Relaxed crystal structures

Ti2Ga3 (P4/m), relaxed in PBE:
{"group": "P4/m", "cell": {"a": 6.295, "c": 4.002}, "sites": [["Ti", "4j", 0.1964, 0.3732, 0], ["Ga", "1a", 0, 0, 0], ["Ga", "1d", 0.5, 0.5, 0.5], ["Ga", "4k", 0.1044, 0.6826, 0.5]]}

TiOsGa (P63/mmc), relaxed in PBE:
{"group": "P6_3/mmc", "cell": {"a": 4.398, "c": 5.376}, "sites": [["Ti", "2a", 0, 0, 0], ["Ga", "2c", "1/3", "2/3", 0.25], ["Os", "2d", "1/3", "2/3", 0.75]]}

TiCoGa (P-62m), relaxed in PBE:
{"group": "P-62m", "cell": {"a": 6.935, "c": 2.948}, "sites": [["Ti", "3g", 0.6144, 0, 0.5], ["Ga", "3f", 0.2823, 0, 0], ["Co", "2c", "1/3", "2/3", 0], ["Co", "1b", 0, 0, 0.5]]}

Ti2VIr3Ga3 (P63/mcm), relaxed in PBE:
{"group": "P6_3/mcm", "cell": {"a": 7.617, "c": 5.262}, "sites": [["V", "2b", 0, 0, 0], ["Ti", "4d", "1/3", "2/3", 0], ["Ga", "6g", 0.3308, 0, 0.25], ["Ir", "6g", 0.6675, 0, 0.25]]}

Ti2CrIr3Ga3 (P63/mcm), relaxed in PBE:
{"group": "P6_3/mcm", "cell": {"a": 7.617, "c": 5.289}, "sites": [["Cr", "2b", 0, 0, 0], ["Ti", "4d", "1/3", "2/3", 0], ["Ga", "6g", 0.3323, 0, 0.25], ["Ir", "6g", 0.669, 0, 0.25]]}

Ti2MoIr3Ga3 (P63/mcm), relaxed in PBE:
{"group": "P6_3/mcm", "cell": {"a": 7.661, "c": 5.28}, "sites": [["Mo", "2b", 0, 0, 0], ["Ti", "4d", "1/3", "2/3", 0], ["Ga", "6g", 0.3271, 0, 0.25], ["Ir", "6g", 0.6601, 0, 0.25]]}

Ti2MoIr3Ga3 (R-3c), relaxed in PBE:
{"group": "R-3c", "cell": {"a": 7.67, "c": 15.808}, "sites": [["Mo", "6b", 0, 0, 0], ["Ti", "12c", 0, 0, 0.1612], ["Ga", "18e", 0.3334, 0, 0.25], ["Ir", "18e", 0.6698, 0, 0.25]]}

Ti2MoIr3Ga3 (P63/mmc), no spin, relaxed in PBE:
{"group": "P6_3/mmc", "cell": {"a": 4.43, "c": 15.798}, "sites": [["Mo", "2a", 0, 0, 0], ["Ti", "4e", 0, 0, 0.1618], ["Ga", "2c", "1/3", "2/3", 0.25], ["Ir", "2d", "1/3", "2/3", 0.75], ["Ir", "4f", "1/3", "2/3", 0.0849], ["Ga", "4f", "1/3", "2/3", 0.5816]]}

Ti2VIr3Ga3 (P63/mmc), relaxed in PBE:
{"group": "P6_3/mmc", "cell": {"a": 4.399, "c": 15.793}, "sites": [["V", "2a", 0, 0, 0], ["Ti", "4e", 0, 0, 0.1616], ["Ga", "2c", "1/3", "2/3", 0.25], ["Ir", "2d", "1/3", "2/3", 0.75], ["Ir", "4f", "1/3", "2/3", 0.0826], ["Ga", "4f", "1/3", "2/3", 0.582]]}
